Relaxed surfaces of Co4Zn9 (I-43m)

Miller indices refer to the conventional cell with roughly a = 8.8 Å. A slab's termination, or an adsorbate's site, needn't be the most stable one. Unless it was free, the lattice is the bulk crystal's, which may come from another functional.

A (110) slab (16 Co and 36 Zn atoms, net moment 24.7 μB), relaxed in r2SCAN:
52
Lattice="7.6038 0 0 -2.5346 7.1689 0 0 0 25.24" pbc="T T F"
Zn 4.812 6.805 7.041
Zn 2.175 0.5 7.348
Zn -0.254 2.218 7.348
Zn 4.385 2.347 7.366
Zn 0.751 4.916 7.366
Co 3.373 4.77 7.538
Zn 5.857 4.484 7.78
Zn 2.275 7.017 7.78
Co 2.069 2.927 8.252
Zn 0.746 1.054 9.534
Co 3.374 1.178 9.504
Zn 5.836 1.762 9.531
Co -0.014 3.574 9.504
Co 4.04 3.599 9.491
Co 2.046 5.009 9.491
Zn -0.284 6.09 9.531
Zn 4.339 6.136 9.565
Co 2.066 2.921 10.631
Zn 5.839 4.452 11.052
Zn 2.251 6.989 11.052
Co 3.369 4.764 11.572
Zn 2.248 0.589 11.703
Zn -0.194 2.315 11.703
Zn 4.346 2.317 11.698
Zn 0.736 4.87 11.698
Zn 4.782 6.763 12.073
Zn 2.248 3.179 13.167
Zn 5.805 1.285 13.542
Zn 4.782 4.174 13.537
Zn -0.723 5.901 13.542
Zn 2.341 5.9 13.537
Co 0.834 1.179 13.668
Zn 3.304 0.867 14.188
Zn -0.284 3.404 14.188
Co 4.6 6.506 14.609
Co 1.506 0.015 15.749
Co -0.488 1.424 15.749
Zn 4.785 2.505 15.709
Zn 1.804 2.551 15.675
Zn 3.28 4.639 15.706
Co 5.908 4.763 15.736
Zn 0.767 5.347 15.709
Co 2.521 7.158 15.736
Co 4.604 6.511 16.988
Zn 3.322 0.9 17.46
Zn -0.259 3.432 17.46
Co 0.839 1.186 17.702
Zn 5.82 1.332 17.874
Zn 4.71 4.085 17.892
Zn 2.281 5.802 17.892
Zn -0.684 5.931 17.874
Zn 2.277 3.22 18.199

A (211) slab (24 Co and 54 Zn atoms, net moment 36.2 μB), relaxed in r2SCAN with the first 28 atoms held:
78
Lattice="7.6038 0 0 0 12.417 0 0 0 26.2769" pbc="T T F"
Co 4.584 0 10.927
Zn 3.298 6.208 11.389
Zn 1.799 4.005 11.866
Zn 4.855 4.021 11.876
Zn 1.799 8.412 11.866
Zn 4.855 8.396 11.876
Zn 2.32 0 12.08
Zn 6.868 0 12.098
Co 7.118 5.019 12.452
Co 7.118 7.398 12.452
Zn 7.33 2.506 12.751
Zn 7.33 9.911 12.751
Zn 4.795 1.515 12.955
Zn 4.795 10.902 12.955
Co 1.456 6.208 13.138
Co 5.071 6.208 13.138
Zn 2.26 2.187 13.71
Zn 2.26 10.23 13.71
Zn 3.298 4.693 14.013
Zn 3.298 7.724 14.013
Zn 0.736 0 14.179
Co 3.379 0 14.335
Co 0.844 4.141 14.332
Co 0.844 8.276 14.332
Zn 5.805 4.005 14.41
Zn 5.805 8.412 14.41
Co 7.118 6.208 14.512
Zn 5.832 0 14.973
Zn 3.295 0 7.208
Co 5.872 0 7.372
Zn 0.77 0 7.832
Zn 6.967 2.177 8.358
Zn 2.303 2.352 8.407
Zn 2.303 10.065 8.407
Zn 6.967 10.24 8.358
Co 4.623 1.248 8.848
Co 4.623 11.169 8.848
Zn 4.62 3.761 9.208
Zn 4.62 8.656 9.208
Zn 2.199 4.814 9.278
Zn 2.199 7.603 9.278
Co 2.585 0 9.597
Co 6.568 0 9.615
Zn 7.311 4.121 10.017
Zn 7.311 8.296 10.017
Zn 0.788 1.576 10.491
Zn 5.781 6.208 10.524
Zn 0.788 10.841 10.491
Co 5.906 2.076 10.736
Co 5.906 10.341 10.736
Co 0.838 6.208 10.796
Zn 3.28 2.184 10.889
Zn 3.28 10.233 10.889
Zn 4.32 2.176 15.387
Zn 7.377 2.174 15.428
Zn 4.32 10.241 15.387
Zn 7.377 10.243 15.428
Zn 1.78 6.208 15.694
Zn 4.916 6.208 15.823
Co 2.048 1.178 16.026
Co 2.048 11.239 16.026
Zn 2.203 3.768 16.457
Zn 2.203 8.649 16.457
Zn 7.22 4.606 16.584
Zn 7.22 7.811 16.584
Co 4.065 0 16.708
Co 7.575 0 16.653
Zn 4.705 4.058 17.202
Zn 4.705 8.359 17.202
Zn 5.861 1.806 17.633
Zn 5.861 10.611 17.633
Co 3.372 2.002 17.796
Co 3.372 10.415 17.796
Zn 0.775 2.188 17.935
Zn 0.775 10.229 17.935
Co 2.064 0 18.133
Zn 7.153 0 19.037
Zn 4.546 0 19.077

A (100) slab (24 Co and 54 Zn atoms, net moment 37.5 μB), relaxed in r2SCAN:
78
Lattice="8.7801 0 0 0 8.7801 0 0 0 27.1902" pbc="T T F"
Zn 3.118 0.132 7.23
Zn 5.662 8.648 7.23
Zn 2.552 2.57 7.57
Zn 6.228 6.21 7.57
Co 0.853 0.812 7.976
Co 7.928 7.968 7.976
Zn 4.39 4.39 8.283
Co 7.347 1.348 8.534
Co 1.433 7.432 8.534
Zn 4.914 1.885 8.602
Zn 3.866 6.895 8.602
Zn 6.869 3.775 8.675
Zn 1.912 5.005 8.675
Zn 0.427 2.905 9.294
Zn 8.354 5.875 9.294
Zn 2.64 0.456 9.796
Zn 6.14 8.324 9.796
Co 2.925 2.951 9.965
Co 5.855 5.829 9.965
Zn 0 0 10.214
Co 5.209 3.536 10.568
Co 3.571 5.244 10.568
Zn 7.068 1.806 10.947
Zn 1.712 6.974 10.947
Zn 4.44 1.279 11.378
Zn 1.265 4.395 11.352
Zn 7.515 4.385 11.352
Zn 4.34 7.501 11.378
Zn 1.72 1.811 11.868
Zn 7.06 6.969 11.868
Co 3.535 3.549 12.237
Co 5.245 5.232 12.237
Zn 0 0 12.711
Co 5.855 2.926 12.853
Co 2.925 5.855 12.853
Zn 6.163 0.47 13.191
Zn 8.305 2.638 13.188
Zn 0.475 6.142 13.188
Zn 2.617 8.31 13.191
Zn 3.92 1.773 14
Zn 1.752 3.915 14.002
Zn 7.028 4.865 14.002
Zn 4.86 7.007 14
Co 1.465 1.465 14.337
Co 7.316 7.315 14.337
Zn 4.39 4.39 14.479
Co 7.939 0.855 14.953
Co 0.841 7.925 14.953
Zn 6.201 2.67 15.322
Zn 2.579 6.11 15.322
Zn 3.111 0.05 15.812
Zn 0.005 3.125 15.838
Zn 8.775 5.655 15.838
Zn 5.669 8.73 15.812
Zn 2.584 2.678 16.243
Zn 6.196 6.102 16.243
Co 0.854 0.819 16.622
Co 7.926 7.961 16.622
Zn 4.39 4.39 16.977
Co 7.341 1.465 17.225
Co 1.439 7.315 17.225
Zn 4.846 1.75 17.394
Zn 3.934 7.03 17.394
Zn 7.295 3.964 17.897
Zn 1.485 4.817 17.897
Zn 0.615 2.478 18.515
Zn 8.165 6.302 18.515
Zn 2.505 0.524 18.588
Zn 6.276 8.256 18.588
Co 3.042 2.957 18.657
Co 5.738 5.823 18.657
Zn 0 0 18.907
Co 5.202 3.537 19.214
Co 3.578 5.243 19.214
Zn 6.96 1.838 19.62
Zn 1.82 6.942 19.62
Zn 4.522 1.272 19.96
Zn 4.258 7.508 19.96
